Relaxed surfaces of CsCaGeTe3 (P-31m)

Miller indices refer to the conventional cell with roughly a = 7.6 Å, c = 9.5 Å. A slab's termination, or an adsorbate's site, needn't be the most stable one. Unless it was free, the lattice is the bulk crystal's, which may come from another functional.

A (0001) slab (4 Ca, 4 Cs, 4 Ge and 12 Te atoms), relaxed in r2SCAN+rVV10:
24
Lattice="7.5948 0 0 -3.7974 6.5773 0 0 0 35.5698" pbc="T T F"
Cs 3.797 2.192 8.557
Te 1.138 2.198 11.038
Te -2.463 4.492 11.038
Te 1.325 6.464 11.038
Ge 0 0 11.77
Ca 3.797 2.192 12.931
Ca 0 4.385 13.041
Ge 0 0 14.205
Te 2.48 0.047 14.923
Te 6.314 2.125 14.923
Te 2.598 4.406 14.923
Cs 3.797 2.192 17.818
Cs 0 4.385 17.752
Te 1.2 2.171 20.647
Te -2.517 4.453 20.647
Te 1.317 6.531 20.647
Ge 0 0 21.365
Ca 3.797 2.192 22.529
Ca 0 4.385 22.639
Ge 0 0 23.8
Te 2.473 0.113 24.532
Te 6.261 2.085 24.532
Te 2.659 4.379 24.532
Cs 0 4.385 27.013

A (0001) slab (6 Ca, 6 Cs, 6 Ge and 18 Te atoms), relaxed in r2SCAN+rVV10 with the first 14 atoms held:
36
Lattice="7.5948 0 0 -3.7974 6.5773 0 0 0 45.1647" pbc="T T F"
Cs 3.797 2.192 17.785
Cs 0 4.385 17.785
Te 5.115 0 20.649
Te 1.24 2.147 20.649
Te -2.558 4.43 20.649
Ge 0 0 21.364
Ca 3.797 2.192 22.582
Ca 0 4.385 22.582
Ge 0 0 23.801
Te 2.48 0 24.516
Te -1.24 2.147 24.516
Te 2.558 4.43 24.516
Cs 3.797 2.192 27.38
Cs 0 4.385 27.38
Cs 3.797 2.192 8.557
Te 1.138 2.198 11.038
Te -2.463 4.492 11.038
Te 1.325 6.464 11.038
Ge 0 0 11.77
Ca 3.797 2.192 12.931
Ca 0 4.385 13.041
Ge 0 0 14.205
Te 2.48 0.047 14.923
Te 6.314 2.125 14.923
Te 2.598 4.406 14.923
Te 1.2 2.171 30.242
Te -2.517 4.453 30.242
Te 1.317 6.531 30.242
Ge 0 0 30.96
Ca 3.797 2.192 32.124
Ca 0 4.385 32.234
Ge 0 0 33.395
Te 2.473 0.113 34.127
Te 6.261 2.085 34.127
Te 2.659 4.379 34.127
Cs 0 4.385 36.608
